Relaxed structures: amorphous Si59Mg33Al8 oxide

A learned potential made each cell by melting and quenching, and DFT then relaxed it at 0 K.

A cell of the glass, with its volume free (Al4Mg12O62Si22), relaxed in r2SCAN+rVV10:
100
Lattice="10.8871 0 0 0 10.8871 0 0 0 10.8871" pbc="T T T"
O 9.588 0.251 0.031
Si 4.71 3.646 0.199
Al 2.171 2.252 0.351
O 7.29 1.875 0.452
O 2.844 0.583 0.57
O 5.62 4.938 0.635
Si 5.495 6.585 0.648
O 9.942 3.756 0.7
Al 4.332 10.261 0.725
Si 1.801 10.183 0.872
O 9.598 8.791 0.954
O 4.888 2.451 1.26
Si 9.787 10.35 1.438
O 5.699 0.017 1.531
O 0.746 7.07 1.488
O 2.985 9.253 1.484
Si 6.2 1.54 1.578
O 8.993 6.359 1.598
O 1.222 2.649 1.742
Si 10.088 7.522 1.874
O 0.551 10.531 1.874
Si 10.86 3.601 2.022
O 5.614 7.131 2.143
O 3.049 5.687 2.459
Si 1.557 6.284 2.69
O 9.164 10.877 2.803
O 0.576 4.915 2.907
O 6.694 2.111 3.03
O 9.981 2.864 3.18
O 5.279 4.435 3.279
O 9.899 7.924 3.398
Mg 8.465 6.423 3.618
Mg 2.989 8.869 3.61
Mg 0.228 0.508 3.693
Si 5.541 7.656 3.709
Si 3.938 5.242 3.819
O 4.868 9.078 3.784
Si 6.373 3.445 3.905
O 1.641 7.334 3.925
O 7.864 4.244 4.066
O 2.064 10.415 4.22
O 7.01 7.436 4.356
Si 9.126 3.214 4.525
O 4.519 6.607 4.467
O 1.374 1.913 4.554
Mg 8.479 0.067 4.726
Mg 1.28 3.788 4.67
O 3.01 4.439 4.801
Mg 0.096 8.071 5.004
Si 2.31 0.77 5.231
O 8.653 1.917 5.232
O 5.841 3 5.332
O 10.232 4.211 5.328
O 10.302 10.425 5.305
O 3.872 1.153 5.474
O 9.396 6.75 5.54
Mg 7.752 7.918 6.086
O 7.486 9.886 6.084
Si 4.978 2.02 6.256
Si 9.866 5.454 6.378
O 1.553 0.429 6.631
Si 0.264 10.317 6.707
O 0.547 8.714 6.789
O 6.105 1.133 7.011
O 8.628 4.892 7.206
O 0.314 5.77 7.221
Si 6.598 10.513 7.285
O 4.233 2.941 7.354
O 5.232 9.622 7.463
O 6.129 4.838 7.676
O 7.395 7.181 7.895
Si 7.494 5.565 8.159
O 10.49 10.636 8.178
Si 4.894 4.038 8.315
O 2.573 9.65 8.395
O 4.354 7.646 8.508
Si 4.056 9.286 8.558
O 3.762 5.106 8.717
O 7.315 10.324 8.737
Mg 0.932 8.65 8.756
Si 0.455 5.997 8.861
O 1.889 6.834 9.117
Mg 6.436 8.482 9.147
Si 3.487 6.554 9.332
O 9.088 2.476 9.362
O 10.292 7.098 9.397
O 0.521 4.551 9.476
Al 0.043 0.338 9.727
O 5.441 3.268 9.654
O 7.929 5.21 9.668
Mg 8.054 0.889 9.812
Al 10.531 3.175 9.957
O 4.756 9.685 10.014
O 0.868 1.863 10.059
O 0.996 9.85 10.408
Mg 7.985 3.559 10.648
Mg 8.621 6.795 10.56
O 6.651 7.342 10.684
O 3.127 3.636 10.86
O 3.997 6.767 10.858

A cell of the glass, with its volume free (Al4Mg12O62Si22), relaxed in r2SCAN+rVV10:
100
Lattice="10.6843 0 0 0 10.6843 0 0 0 10.6843" pbc="T T T"
Si 7.441 9.057 0.003
Mg 9.31 1.173 0.064
O 0.813 1.525 0.105
O 2.026 3.894 0.255
Si 4.79 10.259 0.384
O 5.624 0.875 0.902
Al 2.094 0.74 1.006
O 8.535 4.634 1.212
Mg 4.308 7.282 1.307
O 7.397 9.091 1.634
O 4.52 9.244 1.645
Si 1.893 3.717 1.848
Mg 6.655 4.882 1.817
O 5.963 6.644 2.048
O 2.653 2.215 2.134
O 0.343 3.545 2.131
O 8.88 2.223 2.224
Si 9.447 3.834 2.244
O 1.505 10.321 2.216
O 2.548 4.876 2.724
O 2.855 7.446 2.654
Mg 6.04 10.58 2.681
Al 6.997 7.813 2.769
O 0.398 6.374 3.009
Mg 3.254 9.318 3.223
O 10.282 8.766 3.295
Si 1.995 6.294 3.357
O 4.197 0.441 3.473
Si 0.48 10.074 3.464
Si 3.371 1.794 3.648
O 6.748 4.096 3.568
Si 8.762 1.422 3.684
O 9.311 4.494 3.718
O 8.346 7.147 3.687
O 10.174 0.626 3.75
Si 9.985 7.254 3.845
O 7.456 0.523 3.855
O 6.184 8.884 3.962
O 4.151 3.106 4.099
Si 7.971 4.04 4.55
O 2.098 1.602 4.615
O 1.603 9.801 4.667
O 8.501 2.489 4.928
O 2.141 6.355 4.991
O 3.891 8.518 5.113
O 10.143 7.032 5.426
Si 5.461 8.78 5.38
Si 4.676 3.47 5.607
O 4.992 5.092 5.6
Si 1.806 0.437 5.719
Mg 6.92 1.056 5.777
O 7.928 5.046 5.905
Mg 8.24 7.169 5.863
O 5.915 2.612 6.012
O 6.186 7.427 6.095
Al 2.773 7.585 6.081
O 5.597 10.154 6.261
O 0.495 0.62 6.541
Mg 0.79 5.885 6.544
O 3.402 3.261 6.623
O 3.094 0.256 6.708
Si 5.33 6.141 6.737
O 10.35 4.4 6.754
Si 8.883 4.548 7.204
O 3.953 6.851 7.237
O 1.482 7.819 7.217
O 7.886 0.597 7.388
Si 4.484 10.565 7.533
O 8.58 8.155 7.594
O 8.136 3.256 7.771
O 2.05 5.194 7.913
Si 2.814 3.833 8.016
O 5.958 5.546 8.095
O 4.166 9.148 8.2
Mg 9.268 10.01 8.183
Mg 0.988 0.801 8.373
Si 8.361 1.772 8.368
O 5.029 1.009 8.484
O 8.558 5.605 8.465
O 1.8 2.661 8.694
O 9.832 1.282 8.797
Si 1.014 8.172 8.779
O 0.475 9.672 8.832
Si 8.865 7.184 8.857
Al 3.736 7.629 8.883
O 4.127 3.921 9.07
O 10.45 7.186 9.184
Si 5.184 5.097 9.488
O 2.265 7.855 9.74
O 7.689 2.086 9.855
Mg 5.719 2.065 9.955
O 10.151 3.633 10.006
Mg 8.264 4.126 10.02
O 4.527 6.497 10.047
Si 0.912 3.052 10.052
O 7.89 7.56 10.112
O 5.879 9.347 10.189
O 8.54 10.096 10.16
O 6.184 4.349 10.517
O 3.308 0.119 10.633

A cell of the glass, with its volume free (Al2Mg13O62Si23), relaxed in r2SCAN+rVV10:
100
Lattice="10.7355 0 0 0 10.7355 0 0 0 10.7355" pbc="T T T"
Si 9.813 1.799 0.023
O 8.677 8.153 0.136
O 5.943 3.443 0.206
O 3.593 4.352 0.217
Si 10.11 7.428 0.191
Si 2.286 1.564 0.424
O 6.136 8.3 0.434
O 2.35 10.689 0.538
O 4.192 1.752 0.69
Mg 5.725 0.531 1.029
Mg 4.244 8.292 1.196
Si 7.532 8.262 1.247
O 1.891 5.678 1.337
O 2.213 8.285 1.348
O 9.203 1.407 1.52
O 1.979 2.398 1.847
Si 6.198 3.333 1.844
O 10.614 7.243 1.752
Al 1.501 9.869 1.774
O 10.5 9.945 1.825
O 7.81 9.759 1.87
Si 1.437 7.057 2.092
O 6.7 1.832 2.177
O 4.936 9.896 2.242
Si 9.14 10.647 2.203
O 7.458 4.316 2.312
Mg 3.473 4.74 2.309
O 7.414 7.064 2.276
O 4.173 6.718 2.489
O 4.943 3.623 2.829
Mg 8.467 2.479 3.134
Si 7.632 5.747 3.23
Si 1.325 2.838 3.279
O 10.457 3.079 3.325
O 2.057 10.124 3.355
O 2.152 4.179 3.717
O 1.906 7.116 3.658
O 8.839 0.378 3.761
O 9.078 5.757 3.824
Si 4.939 9.956 3.839
Si 3.568 7.204 3.905
O 6.471 5.75 4.326
O 4.104 0.555 4.439
O 1.706 1.746 4.443
O 4.21 8.61 4.416
Mg 5.197 2.455 4.451
O 6.412 10.172 4.483
Si 2.42 0.317 4.579
Mg 10.125 4.504 4.614
O 7.133 2.545 4.81
Si 7.941 10.394 4.949
O 3.793 6.11 5.088
O 8.606 9.012 5.383
Mg 2.332 4.84 5.568
Al 5.4 5.493 5.593
O 2.006 10.287 5.931
O 9.219 3.189 6.025
O 5.071 3.782 6.006
O 0.57 4.506 6.113
O 8.024 0.654 6.243
Si 7.847 2.315 6.242
O 0.07 8.451 6.673
O 3.384 2.038 6.934
Si 9.17 8.528 6.851
Si 1.491 9.202 7.035
Si 10.475 3.525 7.093
O 5.627 6.416 7.056
O 8.323 7.164 7.171
Si 4.085 3.401 7.309
O 3.168 4.741 7.38
O 2.57 8.104 7.465
O 0.337 2.204 7.672
O 7.349 2.449 7.775
Mg 3.669 6.584 7.872
Si 6.936 6.842 8.001
O 8.895 9.592 8.017
Mg 1.969 1.365 8.081
O 9.78 4.468 8.234
O 1.345 10.171 8.372
Mg 7.718 0.424 8.462
O 6.365 8.3 8.53
O 4.919 3.32 8.763
Mg 6.893 3.828 9.145
O 7.105 5.695 9.068
Mg 10.317 10.028 9.273
Mg 2.276 8.573 9.578
O 2.801 2.274 9.713
O 2.824 6.561 9.695
O 9.106 0.775 9.768
Si 10.232 4.553 9.768
Si 5.71 9.106 9.753
O 1.11 4.433 9.902
O 6.282 10.618 9.851
O 0.346 8.343 10.044
O 4.136 8.956 9.971
Si 4.309 2.976 10.303
O 9.826 5.946 10.405
O 9.407 3.367 10.544
Si 2.328 5.295 10.505
O 0.643 1.565 10.64

A cell of the glass, with its volume free (Al2Mg13O62Si23), relaxed in r2SCAN+rVV10:
100
Lattice="10.8524 0 0 0 10.8524 0 0 0 10.8524" pbc="T T T"
O 2.938 4.023 0.182
Si 1.349 3.79 0.291
O 0.192 8.113 0.706
Mg 9.772 2.011 0.817
Si 5.977 1.446 0.878
O 9.078 6.566 0.959
O 5.887 10.7 1.003
O 4.193 6.027 1.152
O 1.34 10.287 1.243
O 7.84 4.452 1.382
O 4.615 2.098 1.63
Mg 4.254 4.163 1.72
O 7.185 1.99 1.797
O 0.735 4.064 1.763
O 6.598 6.846 1.762
O 4.641 8.565 1.756
Si 7.943 5.997 1.898
Si 5.03 7.016 2.068
Si 5.437 9.848 2.299
Si 0.995 0.445 2.454
O 10.573 1.431 2.46
Mg 0.82 8.566 2.511
Si 7.39 3.423 2.576
O 2.253 1.464 2.685
Mg 1.605 5.484 2.842
Si 3.823 1.423 2.948
O 4.391 10.791 3.124
O 6.054 4.08 3.197
O 2.234 7.356 3.198
O 3.186 4.438 3.338
O 6.667 9.475 3.253
Mg 10.612 3.339 3.446
O 8.663 3.14 3.489
O 8.339 6.043 3.487
O 4.771 6.827 3.714
O 10.292 7.873 3.739
O 0.84 10.271 3.772
O 0.03 5.264 3.929
Si 9.794 6.414 4.246
O 4.016 2.203 4.344
Si 3.334 7.319 4.384
O 8.314 0.243 4.622
Si 3.459 3.699 4.731
Si 7.275 9.875 4.728
Mg 9.954 9.519 4.801
Mg 6.403 5.07 5.003
O 3.588 8.874 4.976
Mg 8.468 2.101 5.137
O 8.168 8.693 5.33
Mg 1.95 10.113 5.411
O 10.378 2.843 5.574
O 5.938 10.143 5.645
O 2.154 3.849 5.683
O 4.665 4.297 5.723
O 2.866 6.502 5.662
O 9.475 6.255 5.821
O 7.412 3.571 5.901
Si 4.61 9.439 6.18
O 1.751 1.191 6.284
O 0.498 9.295 6.426
Si 0.263 1.884 6.635
O 6.408 6.401 6.565
Al 2.272 5.287 6.732
Mg 8.192 7.338 6.696
O 3.584 10.573 6.732
O 10.112 0.592 6.829
Mg 10.068 4.679 6.805
O 4.177 2.263 7.182
Si 4.568 3.834 7.341
O 4.806 8.35 7.304
Si 3.072 1.135 7.364
Si 7.462 3.604 7.531
O 0.8 5.649 7.612
Si 10.565 10.058 7.604
O 7.619 2.007 7.935
Si 5.776 7.146 7.88
O 9.224 9.226 7.935
O 3.387 4.726 7.996
O 0.44 2.526 8.084
O 5.962 3.989 8.083
O 8.643 4.51 8.056
O 7.18 7.953 8.356
O 2.628 1.036 8.883
Si 8.004 9.17 9.027
O 0.471 10.449 9.023
O 7.163 10.528 9.038
O 5.127 6.498 9.137
Si 0.743 6.164 9.182
Al 0.968 1.374 9.316
Si 7.542 1.244 9.354
O 10.189 6.985 9.377
O 1.995 7.113 9.61
Mg 3.602 5.806 10.023
O 0.655 4.834 10.097
O 8.884 1.321 10.194
O 6.224 1.835 10.198
Mg 1.389 9.115 10.418
O 8.632 8.776 10.462
O 0.755 2.273 10.786
Si 9.725 7.615 10.817
